Relaxed structures from a DFT study of these cases:
- tricarbonyl(2,3-dimethylbutadiene)ruthenium adsorbed on a full inhibitor layer of butylphosphonic acid (bound by BuPO3H2 → PC4H10O3* + ½ H2; 5.7 per nm²) on bare Ru(0001)
- the reaction Ru(dmbd)(CO)3 → Ru(dmbd)(CO)2* + CO* (Ru(dmbd)(CO)3 = tricarbonyl(2,3-dimethylbutadiene)ruthenium) at a full inhibitor layer of butylphosphonic acid (bound by BuPO3H2 → PC4H10O3* + ½ H2; 5.7 per nm²) on bare Ru(0001)
- the reaction [C4H11O3P]* + Ru(dmbd)(CO)3 → [C4H11O3P]Ru(dmbd)(CO)2* + CO (Ru(dmbd)(CO)3 = tricarbonyl(2,3-dimethylbutadiene)ruthenium) at a full inhibitor layer of butylphosphonic acid (bound by BuPO3H2 → PC4H10O3* + ½ H2; 5.7 per nm²) on bare Ru(0001)
- the reaction Ru(dmbd)(CO)3 → C9H9O3Ru* + H* (by C-H scission; Ru(dmbd)(CO)3 = tricarbonyl(2,3-dimethylbutadiene)ruthenium) at a full inhibitor layer of butylphosphonic acid (bound by BuPO3H2 → PC4H10O3* + ½ H2; 5.7 per nm²) on bare Ru(0001)
- tricarbonyl(2,3-dimethylbutadiene)ruthenium adsorbed on a full inhibitor layer of butylphosphonic acid (bound by BuPO3H2 → PC4H10O3* + ½ H2; 5.7 per nm²), less one molecule per cell, on bare Ru(0001)
- the reaction [C4H11O3P]* + Ru(dmbd)(CO)3 → [C4H11O3P]Ru(dmbd)(CO)2* + CO (Ru(dmbd)(CO)3 = tricarbonyl(2,3-dimethylbutadiene)ruthenium) at a full inhibitor layer of butylphosphonic acid (bound by BuPO3H2 → PC4H10O3* + ½ H2; 5.7 per nm²), less one molecule per cell, on bare Ru(0001)
- the reaction Ru(dmbd)(CO)3 → Ru(dmbd)(CO)2* + CO* (Ru(dmbd)(CO)3 = tricarbonyl(2,3-dimethylbutadiene)ruthenium) at a full inhibitor layer of butylphosphonic acid (bound by BuPO3H2 → PC4H10O3* + ½ H2; 5.7 per nm²), less one molecule per cell, on bare Ru(0001)
- the reaction Ru(dmbd)(CO)3 → C9H9O3Ru* + H* (by C-H scission; Ru(dmbd)(CO)3 = tricarbonyl(2,3-dimethylbutadiene)ruthenium) at a full inhibitor layer of butylphosphonic acid (bound by BuPO3H2 → PC4H10O3* + ½ H2; 5.7 per nm²), less one molecule per cell, on bare Ru(0001)

They can include metastable forms and reference structures, such as a clean host or a free molecule. Learned potentials proposed many of the starting structures, and made any amorphous part.

A slab (C41H90O27P8Ru101), relaxed in r2SCAN+rVV10 with the first 50 atoms held:
267
Lattice="13.485 0 0 -6.7425 11.6784 0 0 0 35" pbc="T T F"
Ru 0 1.557 6
Ru 2.697 1.557 6
Ru 5.394 1.557 6
Ru 8.091 1.557 6
Ru 10.788 1.557 6
Ru -1.349 3.893 6
Ru 1.348 3.893 6
Ru 4.045 3.893 6
Ru 6.742 3.893 6
Ru 9.439 3.893 6
Ru -2.697 6.229 6
Ru 0 6.229 6
Ru 2.697 6.229 6
Ru 5.394 6.229 6
Ru 8.091 6.229 6
Ru -4.046 8.564 6
Ru -1.349 8.564 6
Ru 1.348 8.564 6
Ru 4.045 8.564 6
Ru 6.742 8.564 6
Ru -5.394 10.9 6
Ru -2.697 10.9 6
Ru 0 10.9 6
Ru 2.697 10.9 6
Ru 5.394 10.9 6
Ru 1.348 0.779 8.126
Ru 4.045 0.779 8.126
Ru 6.742 0.779 8.126
Ru 9.439 0.779 8.126
Ru 12.136 0.779 8.126
Ru 0 3.114 8.126
Ru 2.697 3.114 8.126
Ru 5.394 3.114 8.126
Ru 8.091 3.114 8.126
Ru 10.788 3.114 8.126
Ru -1.349 5.45 8.126
Ru 1.348 5.45 8.126
Ru 4.045 5.45 8.126
Ru 6.742 5.45 8.126
Ru 9.439 5.45 8.126
Ru -2.697 7.786 8.126
Ru 0 7.786 8.126
Ru 2.697 7.786 8.126
Ru 5.394 7.786 8.126
Ru 8.091 7.786 8.126
Ru -4.046 10.121 8.126
Ru -1.349 10.121 8.126
Ru 1.348 10.121 8.126
Ru 4.045 10.121 8.126
Ru 6.742 10.121 8.126
Ru 5.4 1.557 10.241
Ru 10.783 1.56 10.248
Ru -2.692 10.894 10.25
Ru -0.001 1.564 10.253
Ru 2.696 1.562 10.252
Ru 8.095 1.567 10.258
Ru -1.348 3.896 10.257
Ru 1.344 3.898 10.261
Ru 4.041 3.897 10.255
Ru 6.757 3.895 10.27
Ru 9.422 3.901 10.266
Ru -2.704 6.222 10.256
Ru 0.002 6.228 10.252
Ru 2.692 6.233 10.269
Ru 5.402 6.228 10.26
Ru 8.094 6.23 10.267
Ru -4.052 8.557 10.263
Ru -1.349 8.563 10.254
Ru 1.352 8.56 10.269
Ru 4.046 8.56 10.261
Ru 6.743 8.559 10.262
Ru -5.395 10.899 10.258
Ru 0.012 10.896 10.257
Ru 2.705 10.889 10.261
Ru 5.393 10.897 10.258
Ru 1.357 0.786 12.293
Ru 4.059 0.783 12.259
Ru 6.735 0.772 12.276
Ru 9.436 0.751 12.269
Ru 12.124 0.792 12.267
Ru -0.016 3.115 12.299
Ru 2.683 3.119 12.292
Ru 5.388 3.109 12.263
Ru 10.774 3.154 12.298
Ru 6.766 5.441 12.33
Ru -1.371 5.452 12.272
Ru 1.333 5.463 12.313
Ru 4.051 5.461 12.293
Ru 9.45 5.455 12.28
Ru -2.705 7.768 12.297
Ru -0.017 7.768 12.285
Ru 2.718 7.797 12.322
Ru 5.402 7.777 12.262
Ru 8.081 7.778 12.33
Ru -4.041 10.125 12.276
Ru -1.317 10.129 12.284
Ru 1.372 10.101 12.293
Ru 4.064 10.09 12.319
Ru 6.745 10.118 12.297
Ru 8.093 3.108 12.351
O 9.306 0.594 14.325
O 4.048 0.795 14.346
O 12.032 0.772 14.33
O 0.027 3.157 14.387
O 2.577 3.17 14.407
O -0.236 7.658 14.361
O -1.129 10.105 14.449
O -3.95 10.213 14.416
O 1.512 0.625 14.521
O 6.765 0.703 14.527
O 10.813 3.137 14.464
O 5.208 3.164 14.456
O 1.265 5.351 14.45
O 4.109 5.469 14.507
O 8.122 7.873 14.472
O -2.649 8.105 14.517
O 4.319 10.018 14.505
H 4.312 2.753 14.599
O 8.05 2.823 14.559
O 6.644 5.189 14.552
O 3.057 7.742 14.589
H -3.31 8.874 14.597
O 6.738 10.428 14.561
H -6.033 11.272 14.582
H 3.436 6.819 14.735
H -0.207 11.425 14.727
P 1.284 3.865 14.883
P -1.192 8.665 14.947
P 5.324 11.071 14.935
P -3.857 11.672 14.895
P 8.167 1.371 14.957
P 5.286 4.667 15.011
H 5.402 8.529 15.081
O 1.459 9.546 15.339
C 11.037 2.834 15.534
H 7.34 5.701 15.636
H 1.203 6.465 15.562
O 5.818 7.828 15.64
O -2.009 5.672 15.71
P 7.393 7.78 15.757
P 2.206 8.356 15.802
O 1.446 7.084 16.328
H -0.38 1.469 16.436
C -2.929 5.548 16.385
O 7.626 6.358 16.434
H 7.637 9.916 16.639
C 8.457 1.064 16.699
C 1.349 3.799 16.683
C -1.27 8.608 16.748
C 5.268 11.314 16.711
C -3.643 11.623 16.683
H 4.84 1.174 16.802
H 9.532 1.26 16.773
C 5.247 4.389 16.781
H 1.603 11.652 16.78
H 1.371 2.736 16.944
H 4.678 3.46 16.873
H 2.337 4.201 16.933
H -3.093 10.704 16.902
H 4.23 11.603 16.905
H 3.335 2.057 16.953
H -0.804 7.663 17.037
H -2.336 8.487 16.966
C 7.896 8.929 17.017
H 6.269 4.122 17.07
H 0.085 5.509 17.089
H -4.497 8.89 17.053
C 12.942 0.734 17.228
H 4.182 8.286 17.176
H 3.33 9.823 17.233
H 5.422 10.362 17.22
H -4.618 11.518 17.153
C 3.845 1.14 17.258
C 3.195 8.743 17.262
H -1.062 10.718 17.251
H 3.699 5.769 17.406
H 0.433 0.306 17.461
H -0.653 3.978 17.486
C 0.29 4.529 17.513
H 0.372 9.777 17.524
C -0.714 9.743 17.608
Ru 9.201 5.34 17.737
H 7.954 2.85 17.805
C 4.666 5.399 17.763
H 6.701 1.61 17.864
C 7.785 1.766 17.865
H 5.322 6.269 17.853
H 11.419 1.879 18.134
H 6.195 8.755 18.34
C 12.366 1.439 18.447
H -3.741 7.749 18.438
C 7.287 8.677 18.396
C 2.546 8.34 18.594
H 1.477 8.567 18.595
H -0.478 2.28 18.714
H 2.612 7.259 18.718
H 7.507 7.663 18.727
C 3.946 1.077 18.78
C 10.143 4.244 18.796
C 0.786 4.712 18.947
H 1.819 5.066 18.894
C -3.44 6.815 18.929
H -2.351 6.785 18.892
H 3.739 3.928 19.016
H 4.27 0.074 19.063
H 8.256 0.121 19.118
C 8.401 1.204 19.148
H 9.483 1.358 19.109
H 4.728 1.762 19.121
C 4.52 4.688 19.111
H 6.93 5.812 19.076
C -1.148 9.508 19.055
H -2.24 9.603 19.112
H -5.897 10.677 19.091
H 1.835 0.75 19.195
H 2.336 2.428 19.301
H 5.445 4.142 19.308
H -0.056 6.663 19.284
H -0.947 8.464 19.312
C 7.847 5.295 19.39
C 7.818 9.664 19.426
H 4.897 11.322 19.447
C 2.65 1.405 19.504
H 0.822 3.745 19.46
H -4.573 9.593 19.455
O 10.697 3.607 19.589
H 3.068 10.143 19.616
C 12.15 0.58 19.683
H 7.524 4.289 19.674
H 4.284 8.893 19.735
C -0.02 5.691 19.781
C 3.202 9.065 19.765
H -1.041 5.343 19.938
H -0.65 11.454 19.89
H 0.583 10.231 20.128
C -0.493 10.397 20.095
H 13.094 0.328 20.168
H 3.197 5.976 20.245
C 4.214 5.59 20.292
H 4.895 6.445 20.323
C 9.542 6.749 20.34
H 11.541 1.113 20.416
H 6.779 1.868 20.447
C 7.867 1.758 20.462
H 2.761 1.298 20.586
C 8.456 5.995 20.57
H 8.299 2.733 20.685
H 0.434 5.839 20.765
C 7.25 9.443 20.819
H 6.164 9.561 20.824
H -3.22 8.624 21.113
C 2.661 8.674 21.136
H -0.89 10.187 21.092
H 4.315 5.048 21.235
H 7.486 8.439 21.174
H 1.569 8.684 21.152
H 8.119 1.093 21.291
H -2.121 7.277 21.337
C -3.181 7.554 21.347
H 2.979 7.674 21.426
H -5.825 10.161 21.532
C 7.787 5.8 21.895
H 6.745 6.135 21.852
H 3.008 9.367 21.905
H 7.752 4.735 22.148
H -3.553 7.424 22.362
H 8.274 6.326 22.716

A slab (C40H90O26P8Ru101), relaxed in r2SCAN+rVV10 with the first 50 atoms held:
265
Lattice="13.485 0 0 -6.7425 11.6784 0 0 0 35" pbc="T T F"
Ru 0 1.557 6
Ru 2.697 1.557 6
Ru 5.394 1.557 6
Ru 8.091 1.557 6
Ru 10.788 1.557 6
Ru -1.349 3.893 6
Ru 1.348 3.893 6
Ru 4.045 3.893 6
Ru 6.742 3.893 6
Ru 9.439 3.893 6
Ru -2.697 6.229 6
Ru 0 6.229 6
Ru 2.697 6.229 6
Ru 5.394 6.229 6
Ru 8.091 6.229 6
Ru -4.046 8.564 6
Ru -1.349 8.564 6
Ru 1.348 8.564 6
Ru 4.045 8.564 6
Ru 6.742 8.564 6
Ru -5.394 10.9 6
Ru -2.697 10.9 6
Ru 0 10.9 6
Ru 2.697 10.9 6
Ru 5.394 10.9 6
Ru 1.348 0.779 8.126
Ru 4.045 0.779 8.126
Ru 6.742 0.779 8.126
Ru 9.439 0.779 8.126
Ru 12.136 0.779 8.126
Ru 0 3.114 8.126
Ru 2.697 3.114 8.126
Ru 5.394 3.114 8.126
Ru 8.091 3.114 8.126
Ru 10.788 3.114 8.126
Ru -1.349 5.45 8.126
Ru 1.348 5.45 8.126
Ru 4.045 5.45 8.126
Ru 6.742 5.45 8.126
Ru 9.439 5.45 8.126
Ru -2.697 7.786 8.126
Ru 0 7.786 8.126
Ru 2.697 7.786 8.126
Ru 5.394 7.786 8.126
Ru 8.091 7.786 8.126
Ru -4.046 10.121 8.126
Ru -1.349 10.121 8.126
Ru 1.348 10.121 8.126
Ru 4.045 10.121 8.126
Ru 6.742 10.121 8.126
Ru 5.401 1.554 10.243
Ru 10.783 1.559 10.234
Ru 0.001 6.228 10.248
Ru 0.002 1.561 10.25
Ru 2.697 1.564 10.255
Ru 8.092 1.566 10.259
Ru -1.354 3.893 10.254
Ru 1.343 3.899 10.262
Ru 4.039 3.896 10.255
Ru 6.759 3.897 10.269
Ru 9.43 3.897 10.268
Ru -2.705 6.225 10.261
Ru 2.691 6.232 10.268
Ru 5.402 6.227 10.261
Ru 8.092 6.229 10.264
Ru -4.053 8.558 10.265
Ru -1.35 8.564 10.257
Ru 1.351 8.56 10.269
Ru 4.046 8.56 10.262
Ru 6.743 8.559 10.264
Ru -5.396 10.899 10.261
Ru -2.692 10.895 10.253
Ru 0.011 10.897 10.261
Ru 2.704 10.886 10.258
Ru 5.392 10.896 10.257
Ru 1.357 0.789 12.294
Ru 4.06 0.787 12.266
Ru 6.741 0.775 12.285
Ru 9.443 0.758 12.264
Ru 12.116 0.805 12.263
Ru -0.036 3.115 12.294
Ru 2.675 3.124 12.301
Ru 5.391 3.108 12.255
Ru 8.114 3.111 12.349
Ru 10.776 3.145 12.272
Ru -1.386 5.433 12.278
Ru 6.763 5.439 12.332
Ru 9.461 5.433 12.285
Ru 1.325 5.467 12.311
Ru 4.046 5.455 12.293
Ru -2.707 7.771 12.297
Ru -0.019 7.766 12.286
Ru 2.718 7.795 12.321
Ru 5.4 7.776 12.264
Ru 8.079 7.778 12.329
Ru -4.039 10.131 12.282
Ru -1.317 10.133 12.291
Ru 1.372 10.101 12.294
Ru 4.063 10.093 12.318
Ru 6.742 10.121 12.299
O 9.335 0.589 14.318
O 11.994 0.827 14.327
O 4.049 0.844 14.381
O 5.26 3.115 14.43
O -0.059 3.186 14.374
O 2.508 3.185 14.398
O 1.214 5.367 14.438
O -0.251 7.648 14.364
O -3.932 10.248 14.421
O 1.51 0.657 14.515
O 8.143 2.858 14.549
O 4.08 5.417 14.493
O 8.124 7.877 14.467
O -2.658 8.087 14.52
O 4.308 10.046 14.501
O -1.128 10.103 14.452
O 6.809 0.749 14.572
H 4.538 2.452 14.636
O 6.605 5.168 14.553
O 3.07 7.733 14.587
H -3.327 8.838 14.61
O 6.712 10.468 14.56
H -6.06 11.284 14.582
H 3.431 6.805 14.731
H -0.125 11.468 14.764
P 2.874 0.027 14.906
P 1.215 3.875 14.864
P -1.201 8.664 14.945
P 5.293 11.123 14.925
P 8.238 1.41 14.959
P 5.252 4.609 14.998
H 5.409 8.551 15.076
O 1.469 9.539 15.343
O -2.233 5.26 15.517
H 7.289 5.681 15.61
H 1.2 6.461 15.551
O 5.811 7.826 15.613
P 7.386 7.763 15.747
P 2.215 8.347 15.802
C 10.418 5.268 16.304
O 1.452 7.076 16.322
H -0.566 1.598 16.389
O 7.603 6.338 16.414
H 7.626 9.902 16.599
C 8.56 1.15 16.701
C 1.274 3.817 16.664
C -1.285 8.598 16.741
C 5.243 11.365 16.701
C -3.688 11.637 16.698
H 8.566 0.054 16.786
H 9.606 1.468 16.78
C 5.202 4.334 16.764
H 4.78 1.197 16.868
H 1.289 2.757 16.934
H 4.617 3.417 16.859
H 2.265 4.214 16.911
H -3.134 10.719 16.914
H 4.193 11.588 16.911
H 3.264 2.066 17.017
H -0.821 7.651 17.029
H -2.352 8.478 16.956
H -4.507 8.888 17.031
C 7.886 8.922 16.995
H 6.22 4.057 17.06
H 0.014 5.538 17.06
H -4.672 11.514 17.146
C 12.851 0.852 17.186
H 4.187 8.243 17.174
H 3.375 9.8 17.219
H 5.468 10.429 17.215
H -1.092 10.705 17.245
C 3.779 1.148 17.308
C 3.212 8.725 17.257
H 0.385 0.504 17.371
H 3.669 5.738 17.379
H -0.723 4.014 17.477
C 0.223 4.56 17.491
H 0.351 9.777 17.521
C -0.735 9.733 17.603
Ru 9.121 5.249 17.749
C 4.633 5.36 17.737
H 6.711 1.545 17.778
H 7.888 2.859 17.841
H 5.3 6.222 17.818
C 7.782 1.765 17.852
H 11.294 1.907 18.15
H -3.759 7.673 18.335
H 6.187 8.759 18.319
C 12.271 1.507 18.431
C 7.28 8.696 18.377
C 2.553 8.348 18.592
H 1.488 8.592 18.587
H -0.61 2.374 18.701
H 2.601 7.267 18.726
H 7.514 7.694 18.734
C 3.869 1.053 18.83
H 1.763 5.122 18.845
H -2.376 6.702 18.809
C 10.039 4.189 18.863
C 0.739 4.742 18.917
C -3.464 6.758 18.864
H 3.695 3.907 18.999
C -1.178 9.492 19.045
H -5.938 10.718 19.011
H 4.166 0.037 19.094
H 8.204 0.11 19.109
C 4.483 4.661 19.09
H 6.871 5.86 19.095
H -2.271 9.579 19.09
H 1.736 0.812 19.182
C 8.348 1.192 19.152
H 9.43 1.347 19.16
H 4.666 1.712 19.188
H 5.405 4.108 19.288
H -0.137 6.666 19.312
H -0.973 8.45 19.301
H 2.319 2.45 19.41
H 0.812 3.768 19.41
C 7.783 5.335 19.409
H -4.588 9.672 19.39
C 7.801 9.72 19.375
H 4.901 11.346 19.419
C 2.576 1.401 19.551
H 3.097 10.149 19.608
C 12.12 0.621 19.658
O 10.585 3.596 19.696
H 7.441 4.349 19.739
H 4.299 8.886 19.726
C -0.07 5.685 19.787
C 3.219 9.07 19.758
H -0.705 11.439 19.888
H -1.081 5.313 19.957
H 13.087 0.403 20.114
H 0.535 10.225 20.141
C -0.542 10.384 20.095
H 3.166 5.952 20.229
C 4.185 5.569 20.268
H 4.865 6.425 20.29
C 9.535 6.764 20.286
H 11.51 1.119 20.414
C 7.76 1.745 20.443
H 6.673 1.854 20.384
H 2.658 1.219 20.625
C 8.425 6.062 20.555
H 8.18 2.722 20.68
H 0.402 5.823 20.764
C 7.258 9.528 20.781
H 6.169 9.611 20.797
H -3.2 8.647 21.024
C 2.678 8.688 21.131
H -0.95 10.17 21.086
H 4.296 5.032 21.213
H -2.097 7.299 21.225
H 7.531 8.544 21.165
H 1.589 8.755 21.163
H 7.978 1.082 21.283
C -3.155 7.578 21.262
H 2.949 7.667 21.4
H -5.83 10.281 21.465
H 6.724 6.288 21.838
C 7.761 5.94 21.892
H 3.074 9.349 21.905
H 7.711 4.889 22.195
H -3.5 7.454 22.288
H 8.261 6.496 22.685
